Relaxed surfaces of Ga2SnCdAs4 (I-4)

Miller indices refer to the conventional cell with roughly a = 5.9 Å, c = 11.7 Å. A slab's termination, or an adsorbate's site, needn't be the most stable one. Unless it was free, the lattice is the bulk crystal's, which may come from another functional.

A (102) slab (20 As, 5 Cd, 10 Ga and 5 Sn atoms), relaxed in r2SCAN+rVV10 with the first 8 atoms held:
40
Lattice="5.8647 0 0 0 16.5319 0 0 0 22.8416" pbc="T T F"
As 4.4 2.121 11.323
Ga 0 4.077 11.409
As 4.537 6.13 11.397
Ga 0 8.21 11.409
Cd 0 12.343 11.409
As 4.26 14.398 11.396
Sn 0 16.476 11.409
As 4.397 10.19 11.519
As 4.442 6.302 6.829
As 3.993 2.145 7.05
As 4.328 10.297 7.125
As 4.18 14.265 7.102
Cd 5.393 16.515 7.622
Sn 5.473 4.119 7.723
Ga 5.502 8.262 7.744
Ga 5.461 12.379 7.818
Cd 3.089 6.14 9.168
Ga 3.021 14.473 9.23
Ga 2.958 1.983 9.298
Sn 2.909 10.298 9.343
As 1.511 12.498 9.291
As 1.576 16.471 9.273
As 1.397 8.162 9.372
As 1.53 4.026 9.462
As 1.378 4 13.434
As 1.446 8.297 13.439
As 1.688 12.309 13.436
Sn 2.926 6.127 13.508
Ga 2.927 14.442 13.478
Ga 2.992 10.197 13.556
As 1.5 16.437 13.562
Cd 3.11 2.013 13.669
Sn 5.509 12.363 14.979
Ga 5.484 0.001 15.073
Ga 5.435 3.992 15.08
Cd 5.399 8.09 15.214
As 4.21 14.518 15.617
As 4.132 10.339 15.734
As 4.114 5.895 15.82
As 4.477 1.968 15.955

A (121) slab (16 As, 4 Cd, 8 Ga and 4 Sn atoms), relaxed in r2SCAN+rVV10 with the first 12 atoms held:
32
Lattice="7.1504 0 0 0.0648 10.9505 0 0 0 24.3583" pbc="T T F"
As 7.157 10.131 10.577
Ga 4.81 9.394 10.771
As 6.008 3.258 11.147
Cd 3.575 2.356 11.411
As 4.864 7.076 11.613
Sn 2.405 6.268 12.051
As 3.552 10.859 12.307
Ga 1.235 10.18 12.69
As 2.346 3.878 13.136
Ga 7.15 3.141 13.33
As 1.262 7.955 13.706
Cd 5.98 7.053 13.97
As 5.621 2.401 7.334
As 4.953 4.778 7.828
Ga 3.922 0.864 8.178
As 4.147 9.44 8.367
Ga 2.753 4.567 8.781
As 2.23 2.27 9.063
Cd 1.782 8.814 9.153
Sn 6.941 1.583 9.495
As 1.197 6.236 9.669
Ga 5.968 5.411 10.045
As 7.062 0.789 14.11
Sn 4.676 10.933 14.699
As 5.941 4.529 14.901
Ga 3.566 3.966 15.304
Ga 2.933 7.505 15.499
As 4.962 8.65 15.932
Cd 1.567 1.176 15.95
As 3.911 1.799 16.513
As 2.557 5.575 16.871
Sn 7.019 5.746 16.965

A (114) slab (20 As, 5 Cd, 10 Ga and 5 Sn atoms), relaxed in r2SCAN+rVV10 with the first 16 atoms held:
40
Lattice="8.2939 0 0 4.147 10.1351 0 0 0 25.2463" pbc="T T F"
Ga 4.147 3.348 10.836
Sn 8.294 3.348 10.836
As 8.393 5.971 10.794
As 4.048 5.812 10.906
Cd 6.22 6.719 12.028
Ga 10.367 6.719 12.028
As 6.123 9.324 11.957
As 10.465 9.161 12.071
As 4.246 2.577 13.178
Ga 4.147 10.089 13.22
Sn 8.294 10.089 13.22
As 8.195 2.418 13.289
As 10.27 5.93 14.34
Cd 2.073 3.325 14.411
Ga 6.22 3.325 14.411
As 6.318 5.768 14.454
As 10.274 6.27 6.888
As 6.296 6.142 7.027
Cd 2.06 4.004 7.911
Ga 6.191 4.179 8.127
As 8.13 9.286 8.189
As 4.26 9.441 8.217
Sn 4.065 6.888 8.418
Ga 8.38 6.895 8.417
Cd 10.307 9.731 9.474
Ga 6.235 9.86 9.534
As 6.123 2.408 9.626
As 2.17 2.264 9.743
Sn 4.105 6.635 15.639
As 4.161 9.283 15.61
Ga 8.355 6.492 15.738
As 8.235 9.046 15.7
Ga 2.101 0.049 16.323
Cd 6.126 0.27 16.52
As 6.149 2.811 16.84
As 1.925 2.326 16.944
Ga 3.903 3.601 17.31
As 9.118 6.018 18.036
As 3.311 5.84 18.055
Sn 8.289 3.448 18.523

A (100) slab (16 As, 4 Cd, 8 Ga and 4 Sn atoms), relaxed in r2SCAN+rVV10:
32
Lattice="5.8647 0 0 0 11.6501 0 0 0 26.1067" pbc="T T F"
As 0.781 3.846 7.192
As 4.829 2.104 7.301
Ga 2.812 3.072 8.583
Sn 5.559 5.863 8.634
Cd 3.639 7.948 8.866
Ga 5.587 0.603 9.03
As 1.696 1.437 10.045
As 4.563 10.221 10.001
As 4.101 4.371 10.217
As 1.452 7.213 10.16
Cd 5.835 2.876 11.476
Ga 0.088 8.77 11.499
Ga 2.857 5.858 11.648
Sn 2.998 11.556 11.675
As 4.396 7.334 12.879
As 1.558 4.29 13.029
As 1.374 10.115 13.078
As 4.401 1.509 13.228
Sn 5.799 5.731 14.431
Ga 0.075 0.033 14.459
Ga 2.845 2.945 14.608
Cd 2.962 8.701 14.631
As 1.48 1.388 15.947
As 4.696 10.196 15.89
As 4.234 4.396 16.105
As 1.237 7.262 16.061
Ga 3.21 6.428 17.077
Cd 5.158 2.123 17.241
Sn 3.238 0.038 17.472
Ga 0.121 8.897 17.524
As 3.968 7.929 18.806
As 2.152 9.671 18.915

A (110) slab (12 As, 3 Cd, 6 Ga and 3 Sn atoms), relaxed in r2SCAN+rVV10 with the first 8 atoms held:
24
Lattice="7.1504 0 0 -2.3403 6.7566 0 0 0 24.9439" pbc="T T F"
As -1.198 5.821 11.337
Cd 3.575 0 11.434
Ga -1.17 3.378 11.434
As 3.663 2.605 11.532
As 0.059 2.623 13.409
Sn 0 0 13.508
Ga 2.405 3.378 13.508
As 2.351 5.843 13.607
As 3.377 2.534 7.077
As -1.268 6.172 7.133
Cd 5.664 3.653 7.677
Ga 3.207 0.239 7.784
Sn 2.405 3.376 9.316
As 2.499 5.997 9.261
Ga -2.28 6.734 9.259
As -0.042 2.446 9.483
As 3.627 2.44 15.472
Ga 1.253 6.74 15.622
Cd -1.035 3.305 15.711
As -1.078 5.946 15.681
Ga 6.878 0.279 17.184
Sn 2.087 3.531 17.222
As 2.332 6.088 17.792
As -0.088 2.503 18.135

A (231) slab (28 As, 7 Cd, 14 Ga and 7 Sn atoms), relaxed in r2SCAN+rVV10 with the first 22 atoms held:
56
Lattice="7.1504 0 0 -2.2755 17.3931 0 0 0 26.3383" pbc="T T F"
Sn 0.065 11.82 11.094
As 6.008 2.415 11.368
Cd 3.575 1.483 11.496
As 0.006 9.297 11.815
Ga 4.81 8.539 11.899
As 1.212 16.324 12.023
Ga -1.105 15.595 12.302
As 4.864 6.122 12.39
Sn 2.405 5.258 12.705
As -1.078 13.246 12.979
Cd 3.64 12.315 13.107
As 2.346 2.735 13.426
Ga 0 1.977 13.51
As 3.552 9.762 13.634
Ga 1.235 9.034 13.913
As 4.929 16.954 14.001
Sn 2.47 16.09 14.315
As 1.262 6.684 14.59
Cd 5.98 5.753 14.718
As 2.411 13.566 15.037
Ga 0.065 12.809 15.121
As 5.893 3.2 15.245
As 5.593 2.116 7.501
As 1.694 15.509 7.875
Ga 3.874 0.479 8.089
As 4.938 4.404 8.324
Cd -0.605 14.549 8.649
As -0.97 11.954 8.717
As 2.204 1.757 9.19
Ga 2.74 4.061 9.242
Sn 6.927 0.966 9.492
As 4.09 8.824 9.56
Ga 4.067 11.219 9.598
Cd 1.728 8.187 10.223
Ga 2.434 15.117 10.182
As 4.801 15.83 10.157
As 1.17 5.56 10.366
Ga 5.953 4.706 10.599
As 2.522 12.696 10.738
As -0.058 10.352 15.548
Ga 3.575 2.462 15.565
Sn 4.634 9.448 16.016
As 3.612 0.106 16.225
Ga 2.861 5.964 16.281
Cd -1.145 16.519 16.379
As 4.902 6.99 16.909
As -1.16 13.903 16.92
Sn 0.347 2.587 17.156
Ga 3.596 13.299 17.195
As 2.639 3.798 17.445
Cd 1.594 10.466 17.428
Ga 2.977 16.808 17.907
As 3.94 10.978 18.089
As 0.149 0.493 18.593
As 2.64 14.703 19
Sn -0.05 14.875 19.1

A (312) slab (24 As, 6 Cd, 12 Ga and 6 Sn atoms), relaxed in r2SCAN+rVV10 with the first 16 atoms held:
48
Lattice="7.1504 0 0 -2.4699 15.8555 0 0 0 23.788" pbc="T T F"
Cd 1.17 1.795 10.724
Ga 2.34 5.758 10.724
Ga 3.51 9.722 10.724
Sn 4.681 13.686 10.724
As 1.193 10.433 11.046
As 2.221 14.517 11.118
As -0.006 6.35 11.204
As 5.888 2.541 11.297
Ga 4.745 0.71 12.492
Ga 5.916 4.674 12.492
Sn -0.065 8.638 12.492
Cd 1.105 12.602 12.492
As 3.598 5.384 12.813
As 4.626 9.469 12.885
As 2.399 1.302 12.971
As -1.327 13.348 13.064
As 5.802 4.672 7.178
As -0.296 8.948 7.293
As 4.579 0.715 7.412
As 0.793 12.703 7.362
Sn 1.671 7.416 7.64
Ga 0.941 4.81 7.708
Cd 3.103 11.875 7.778
Ga 6.698 0.12 8.064
Cd 5.932 6.837 8.84
Ga 0.124 10.802 8.838
Ga 1.306 14.593 8.824
Sn 4.849 2.979 8.917
As 2.326 3.7 9.325
As -1.062 15.427 9.305
As 3.496 7.596 9.5
As 4.888 11.347 9.45
Sn 2.499 3.612 14.319
Ga 4.742 11.526 14.28
Cd 3.548 7.521 14.406
Ga -1.332 15.419 14.364
As 5.884 0.22 14.608
As -0.007 4.315 14.591
As 2.44 12.129 14.714
As 0.968 8.307 14.9
Ga -0.606 6.471 15.534
Ga 0.691 10.706 15.463
Cd 5.49 2.553 15.663
As -1.161 11.9 16.398
Sn 2.311 14.237 16.388
As -0.452 14.326 16.414
As 3.63 4.07 16.683
As 4.457 6.416 16.67

A (233) slab (28 As, 7 Cd, 14 Ga and 7 Sn atoms), relaxed in r2SCAN+rVV10 with the first 20 atoms held:
56
Lattice="10.9507 0 0 4.6267 12.1948 0 0 0 24.5938" pbc="T T F"
Ga 1.528 3.575 10.566
Cd 8.574 2.274 10.941
As 11.728 5.906 10.867
As 7.657 4.702 11.192
Sn 4.669 0.973 11.316
As 3.846 3.465 11.403
Ga 5.391 11.867 11.691
As 11.022 2.014 11.802
Ga 12.437 10.566 12.066
As 7.059 0.702 12.367
Cd 8.532 9.265 12.441
As 7.615 11.694 12.692
Sn 4.627 7.964 12.816
As 14.755 10.456 12.903
Ga 11.672 6.663 13.191
As 10.98 9.006 13.302
Ga 7.768 5.362 13.566
Cd 3.863 4.061 13.941
As 7.017 7.693 13.868
As 2.946 6.49 14.192
As 8.56 5.126 7.384
As 6.207 4.326 7.69
Sn 14.117 11.005 7.757
Ga 10.074 3.261 7.872
As 1.502 3.474 8.066
Ga 6.574 1.999 8.165
Cd 2.103 1.003 8.366
As 8.817 1.316 8.401
As 4.738 0.431 8.664
Ga 10.15 10.38 9.095
As 5.406 11.149 9.297
Ga 6.302 8.956 9.546
As 12.436 10.039 9.617
Sn 9.31 6.049 9.764
Cd 13.252 7.625 9.765
As 8.647 8.637 9.779
Ga 5.528 4.776 10.068
As 4.807 7.177 10.231
As 10.134 5.105 14.305
Sn 10.98 2.549 14.41
Ga 6.994 1.405 14.759
As 6.397 3.825 14.831
Ga 3.186 0.374 15.079
As 2.351 2.617 15.597
Cd 14.511 11.097 15.599
As 6.189 10.82 15.711
Sn 10.764 9.886 15.83
As 9.167 1.415 15.883
As 5.396 0.183 16.148
Ga 6.915 8.541 16.21
Ga 3.285 7.816 16.259
Cd 9.73 6.492 16.365
Sn 5.121 4.508 17.039
As 12.998 9.591 17.185
As 5.272 7.171 17.448
As 9.057 8.633 17.444

A (323) slab (28 As, 7 Cd, 14 Ga and 7 Sn atoms), relaxed in r2SCAN+rVV10 with the first 21 atoms held:
56
Lattice="10.9507 0 0 -4.6267 12.1948 0 0 0 24.6289" pbc="T T F"
As 3.22 8.971 10.613
Cd 2.377 6.505 10.688
As -0.63 10.258 10.796
Sn -1.528 7.806 11.063
As 6.284 11.411 11.151
Ga 5.518 9.106 11.438
As 6.915 0.582 11.691
Ga 1.613 10.407 11.813
As 3.178 1.98 12.113
Cd -2.292 11.708 12.188
As -0.672 3.267 12.297
Sn 9.38 0.814 12.563
As 6.242 4.419 12.651
Ga 5.475 2.115 12.938
As 2.246 5.786 13.191
Ga 1.57 3.416 13.313
As -1.491 7.184 13.613
Cd 8.616 4.717 13.688
As 5.609 8.471 13.797
Sn 4.711 6.018 14.063
As 1.573 9.623 14.152
As 0.888 9.752 7.016
As -2.958 11.039 7.247
As 8.959 0.054 7.486
As 4.685 1.155 8.125
Ga 0.494 7.905 8.344
Cd 7.272 8.931 8.311
Sn 3.044 10.334 8.388
Ga -0.831 11.145 8.446
As 0.762 2.458 8.451
Ga 0.137 0.098 8.753
As 7.867 3.855 8.809
Cd 7.117 1.355 9.071
As 4.011 5.143 9.119
Sn 3.156 2.716 9.518
As -0.088 6.112 9.678
Ga -0.934 3.53 9.779
Ga 6.188 4.944 10.178
As 6.903 7.414 10.292
Ga 0.777 7.335 14.442
Ga -3.042 8.622 14.83
As -2.267 10.986 14.779
Cd 3.94 10.005 14.917
As 9.521 0.183 15.243
As 5.46 1.268 15.325
Ga 0.931 0.512 15.583
Ga 7.749 1.69 15.759
As 1.725 2.805 15.779
Sn 0.14 10.886 16.088
Cd 4.363 3.378 16.326
As 8.381 3.872 16.433
Sn -0.115 4.509 16.484
As 4.739 5.887 16.72
Ga 7.138 5.915 16.739
As 0.029 7.038 16.917
As -2.357 7.765 17.134

A (211) slab (16 As, 4 Cd, 8 Ga and 4 Sn atoms), relaxed in r2SCAN+rVV10 with the first 13 atoms held:
32
Lattice="7.1504 0 0 -0.0648 10.9505 0 0 0 24.1782" pbc="T T F"
As -0.006 6.915 10.127
Cd 1.17 2.341 10.388
As 5.888 3.17 10.833
Sn 7.086 9.38 11.028
As 4.626 10.263 11.282
Ga 5.916 5.468 11.668
As 3.598 6.221 11.871
Ga 4.745 1.556 12.307
As 2.399 2.218 12.685
Cd 3.51 8.595 12.947
As 1.078 9.424 13.391
Sn 2.34 4.683 13.587
As 7.032 5.566 13.841
As 4.605 0.954 7.384
As 3.244 7.803 7.93
Ga 6.7 0.447 8.157
Cd 5.378 6.379 8.257
Sn 4.617 3.531 8.482
As 2.058 4.02 8.569
Ga 3.77 9.958 8.934
As 1.369 10.848 9.389
Ga 2.352 6.208 9.644
Ga 1.19 0.718 14.287
As 5.97 1.574 14.528
Ga 0.164 7.791 14.886
Cd 5.412 4.082 15.25
As 4.949 8.338 15.237
Sn 4.409 10.766 15.723
As 3.056 4.688 16.139
Ga 3.15 7.09 16.195
As 1.979 10.916 16.585
As 1.359 8.509 16.96

A (001) slab (24 As, 6 Cd, 12 Ga and 6 Sn atoms), relaxed in r2SCAN+rVV10 with the first 28 atoms held:
48
Lattice="8.2939 0 0 0 8.2939 0 0 0 31.8552" pbc="T T F"
As 6.123 0.099 11.576
As 6.318 4.048 11.576
As 1.976 4.246 11.576
As 2.171 8.195 11.576
Cd 2.073 2.073 13.015
Ga 6.22 2.073 13.015
Ga 2.073 6.22 13.015
Cd 6.22 6.22 13.015
As 8.195 1.976 14.454
As 4.246 2.171 14.454
As 4.048 6.123 14.454
As 0.099 6.318 14.454
Ga 0 0 15.928
Sn 4.147 0 15.928
Sn 0 4.147 15.928
Ga 4.147 4.147 15.928
As 1.976 0.099 17.401
As 2.171 4.048 17.401
As 6.123 4.246 17.401
As 6.318 8.195 17.401
Ga 2.073 2.073 18.84
Cd 6.22 2.073 18.84
Cd 2.073 6.22 18.84
Ga 6.22 6.22 18.84
As 4.048 1.976 20.279
As 0.099 2.171 20.279
As 8.195 6.123 20.279
As 4.246 6.318 20.279
Cd 6.22 2.073 8.175
As 3.733 1.977 8.489
As 0.414 2.17 8.489
Ga 6.22 6.22 8.452
As 0.204 6.15 8.55
As 3.943 6.291 8.55
Sn 0.037 0.092 10.093
Ga 4.123 0.085 10.069
Ga 0.024 4.062 10.069
Sn 4.11 4.055 10.093
Ga 0.108 4.202 21.776
Sn 4.071 4.176 21.756
Ga 4.039 8.239 21.776
Sn 0.076 8.264 21.756
As 6.115 0.339 23.192
As 6.326 3.808 23.192
As 2.013 4.96 23.299
As 2.134 7.481 23.299
Cd 6.22 6.22 23.793
Ga 6.22 2.073 25.179

A (323) slab (28 As, 7 Cd, 14 Ga and 7 Sn atoms), relaxed in r2SCAN+rVV10 with the first 21 atoms held:
56
Lattice="10.9507 0 0 -4.6267 12.1948 0 0 0 24.7732" pbc="T T F"
Sn 3.141 2.602 10.457
As 0.003 6.207 10.545
Ga -0.764 3.903 10.832
As 6.957 7.573 11.085
Ga 6.282 5.204 11.207
As 3.22 8.971 11.507
Cd 2.377 6.505 11.582
As -0.63 10.258 11.691
Sn -1.528 7.806 11.957
As 6.284 11.411 12.045
Ga 5.518 9.106 12.332
As 6.915 0.582 12.585
Ga 1.613 10.407 12.707
As 3.178 1.98 13.007
Cd -2.292 11.708 13.082
As -0.672 3.267 13.191
Sn 9.38 0.814 13.457
As 6.242 4.419 13.546
Ga 5.475 2.115 13.832
As 2.246 5.786 14.086
Ga 1.57 3.416 14.208
As -2.056 7.022 6.885
As 4.618 8.243 7.297
As 0.751 9.551 7.879
Sn 7.412 5.269 7.984
Ga 4.833 6.101 8.204
Cd 7.056 8.421 8.417
As 4.13 12.1 8.397
Ga -0.345 7.483 8.487
As 4.599 1.153 8.854
Sn 3.185 9.722 8.964
As -3.046 10.775 9.037
Ga -0.605 11.039 9.311
As 0.694 2.548 9.388
Ga 10.809 0.227 9.71
Cd 7.02 1.145 9.941
As 7.869 3.738 10.026
As 4.044 5.063 10.228
As -1.56 7.122 14.548
As 5.581 8.428 14.723
Cd 8.572 4.532 14.801
Ga 0.802 7.506 14.877
Sn 4.779 5.89 15.085
As 1.466 9.76 15.117
Ga -3.065 8.926 15.235
Cd 3.946 10.178 15.677
As -2.345 11.138 15.739
As 9.359 0.415 16.123
As 5.44 1.288 16.165
Ga 0.819 0.8 16.338
Ga 7.619 2.118 16.721
As 1.304 3.081 16.654
Cd 3.872 3.191 17.03
Sn 0.074 11.065 17.029
As 7.834 4.391 17.374
As 5.504 5.215 17.535

A (116) slab (24 As, 6 Cd, 12 Ga and 6 Sn atoms), relaxed in r2SCAN+rVV10 with the first 16 atoms held:
48
Lattice="8.2939 0 0 0 13.7371 0 0 0 23.6687" pbc="T T F"
Ga 0 6.226 10.707
Sn 4.147 6.226 10.707
Ga 2.073 13.094 10.707
Cd 6.22 13.094 10.707
As 6.123 1.935 11.089
As 4.246 8.816 11.121
As 2.171 1.755 11.173
As 8.195 8.64 11.203
Sn 0 2.47 12.465
Ga 4.147 2.47 12.465
Cd 2.073 9.339 12.465
Ga 6.22 9.339 12.465
As 1.976 11.917 12.848
As 0.099 5.061 12.879
As 6.318 11.737 12.932
As 4.048 4.885 12.962
As 4.297 2.632 7.341
As 8.139 2.587 7.285
As 6.109 9.793 7.286
As 2.153 9.636 7.38
Sn 3.354 0.29 7.499
Ga 0.624 0.418 7.655
Cd 6.164 7.348 7.879
Ga 2.133 7.46 8.027
Ga 6.24 2.809 8.803
Cd 2.031 2.905 8.787
Ga 4.217 9.99 8.923
Sn 8.212 9.983 8.903
As 1.983 5.551 9.309
As 6.31 5.334 9.387
As 4.065 12.4 9.428
As 0.081 12.553 9.376
Ga 2.011 5.453 14.336
Ga 0.057 12.238 14.309
Sn 4.118 12.47 14.259
Cd 6.214 5.618 14.358
As 0.049 0.962 14.634
As 4.347 1.384 14.697
As 1.942 7.876 14.667
As 6.146 8.266 14.656
Ga 3.917 9.055 15.274
Ga 6.518 2.283 15.466
Cd 2.094 2.288 15.655
Sn 0.018 8.673 16.407
As 3.34 11.148 16.419
As 0.848 11.313 16.443
As 7.068 4.33 16.533
As 1.26 4.537 16.528

A (100) slab (16 As, 4 Cd, 8 Ga and 4 Sn atoms), relaxed in r2SCAN+rVV10 with the first 16 atoms held:
32
Lattice="5.8647 0 0 0 11.6501 0 0 0 27.5742" pbc="T T F"
As 4.4 7.298 11.45
As 1.605 4.352 11.59
As 1.327 10.177 11.587
As 4.397 1.473 11.727
Ga 0 0 13.055
Ga 2.932 2.913 13.055
Sn 0 5.825 13.055
Cd 2.932 8.738 13.055
As 1.468 1.473 14.382
As 4.26 4.352 14.52
As 4.537 10.177 14.522
As 1.465 7.298 14.66
Sn 2.932 0 15.987
Cd 0 2.913 15.987
Ga 2.932 5.825 15.987
Ga 0 8.738 15.987
Cd 2.847 8.816 8.23
As 4.575 10.592 8.573
As 1.052 7.129 8.695
Sn 2.753 0.206 10.085
Ga 5.737 8.916 10.057
Cd 0.683 2.154 10.34
Ga 2.485 6.298 10.431
As 1.815 4.293 17.438
As 4.261 7.39 17.451
As 4.247 1.486 17.554
As 1.487 10.092 17.563
Ga 0.33 0.409 18.428
Sn 5.583 5.368 18.393
Ga 2.931 2.854 19.111
As 0.915 1.919 20.274
As 5.009 3.714 20.338

A (111) slab (24 As, 6 Cd, 12 Ga and 6 Sn atoms), relaxed in r2SCAN+rVV10 with the first 19 atoms held:
48
Lattice="8.2939 0 0 -4.147 12.3662 0 0 0 25.7113" pbc="T T F"
Cd -2.073 8.927 10.708
Ga 2.073 8.927 10.708
As 6.123 4.133 11.097
As 2.171 4.066 11.284
Sn 0 5.488 11.684
Ga 4.147 5.488 11.684
As 0.099 0.725 12.087
As 4.048 0.66 12.27
Ga 2.073 2.049 12.661
Cd 6.22 2.049 12.661
As 1.976 9.621 13.05
As -1.976 9.554 13.237
Ga 0 10.976 13.638
Sn 4.147 10.976 13.638
As 4.246 6.213 14.04
As -0.099 6.148 14.224
Ga -2.073 7.536 14.615
Cd 2.073 7.536 14.615
As 1.976 2.742 15.004
As 2.006 5.466 6.889
As 6.34 5.263 7.185
As 4.346 1.871 8.014
Sn 4.103 6.258 8.115
Ga 0.091 6.228 8.152
Cd 2.281 3.35 8.637
Ga 6.166 3.279 8.765
As 0.002 2.068 8.863
As -2.125 10.903 8.936
As 2.162 10.805 9.133
Ga 4.2 12.117 9.743
Sn -0.002 12.253 9.711
As 0.096 7.584 10.164
As 4.054 7.523 10.373
As 6.362 2.717 15.216
Sn 4.146 4.096 15.632
Ga 0.054 4.154 15.732
Ga 6.175 0.527 16.116
As 0.122 11.482 16.08
Cd 2.145 0.518 16.219
As 4.047 11.564 16.284
As -2.092 8.237 16.999
Ga 4.031 9.238 17.056
As 1.965 8.106 17.264
Ga 2.078 5.784 17.952
Cd 6.233 5.824 17.998
As 0.127 4.439 18.14
Sn -0.075 9.711 18.115
As 4.038 4.429 18.198

A (312) slab (48 As, 12 Cd, 24 Ga and 12 Sn atoms), relaxed in r2SCAN+rVV10 with the first 38 atoms held:
96
Lattice="14.3009 0 0 -2.4699 15.8555 0 0 0 24.9831" pbc="T T F"
As -0.119 8.759 10.546
As 7.032 8.759 10.546
As 4.804 0.592 10.632
As 11.954 0.592 10.632
As 1.078 12.638 10.724
As 8.228 12.638 10.724
Sn 4.745 2.879 11.919
Sn 11.896 2.879 11.919
Cd 5.916 6.843 11.919
Cd 13.066 6.843 11.919
Ga -0.065 10.807 11.919
Ga 7.086 10.807 11.919
Ga 1.105 14.771 11.919
Ga 8.256 14.771 11.919
As -1.212 15.481 12.241
As 5.938 15.481 12.241
As 2.286 3.71 12.313
As 9.437 3.71 12.313
As 4.739 11.399 12.399
As 11.89 11.399 12.399
As 3.483 7.589 12.492
As 10.633 7.589 12.492
Cd 1.17 1.795 13.687
Cd 8.321 1.795 13.687
Ga 2.34 5.758 13.687
Ga 9.491 5.758 13.687
Ga 3.51 9.722 13.687
Ga 10.661 9.722 13.687
Sn 4.681 13.686 13.687
Sn 11.831 13.686 13.687
As 1.193 10.433 14.008
As 8.343 10.433 14.008
As 2.221 14.517 14.08
As 9.372 14.517 14.08
As -0.006 6.35 14.166
As 7.144 6.35 14.166
As 5.888 2.541 14.259
As 13.039 2.541 14.259
As 6.574 6.501 7.506
As 3.55 9.61 8.438
As 10.464 9.661 8.466
As 7.82 1.909 8.635
As 0.712 1.981 8.627
As 8.85 5.797 8.551
Ga 5.672 8.495 8.625
Sn 6.54 12.3 8.593
As 4.551 13.929 8.554
As 11.537 14.004 8.563
Ga 11.33 4.06 8.681
As 2.337 5.682 8.667
Ga 4.762 5.499 8.843
Cd 10.233 1.35 8.903
Ga 12.751 9.854 8.939
Sn -0.801 12.466 8.909
Cd 3.035 1.189 8.958
Cd 3.607 11.826 9.97
Ga 4.76 15.82 10.043
Ga 0.066 0.068 10.052
Ga 1.2 3.93 10.068
Ga 8.288 3.858 10.052
Sn 2.395 7.943 10.056
Sn 9.451 7.878 10.114
Cd 10.609 11.864 10.053
As 13.111 4.69 10.409
As 6.051 4.596 10.638
Ga 5.045 0.596 15.502
Ga 12.015 0.718 15.473
Ga 13.067 4.615 15.479
Ga 5.999 4.642 15.578
Sn 0.222 8.581 15.599
Sn 7.167 8.711 15.57
Cd 8.599 12.495 15.59
Cd 1.232 12.577 15.601
As 11.979 9.315 15.818
As 2.616 1.072 15.907
As 3.544 5.4 15.879
As 10.69 5.362 15.853
As 6.086 13.292 15.886
As 9.621 1.195 16.03
As 4.581 9.559 15.958
As -1.414 13.301 16.113
Sn 2.018 3.428 16.614
Cd 2.735 7.825 16.668
Ga 4.307 11.904 16.735
Sn 9.002 3.571 16.804
Ga 11.349 11.451 16.794
Ga 5.494 15.44 16.764
Ga -1.713 15.653 16.756
Cd 10.219 7.701 16.926
As 13.243 1.087 17.646
As -0.354 3.5 17.628
As 6.731 3.856 17.746
As 3.31 15.544 17.716
As 8.336 9.142 17.943
As 9.267 11.453 17.942
As 2.603 13.129 17.852
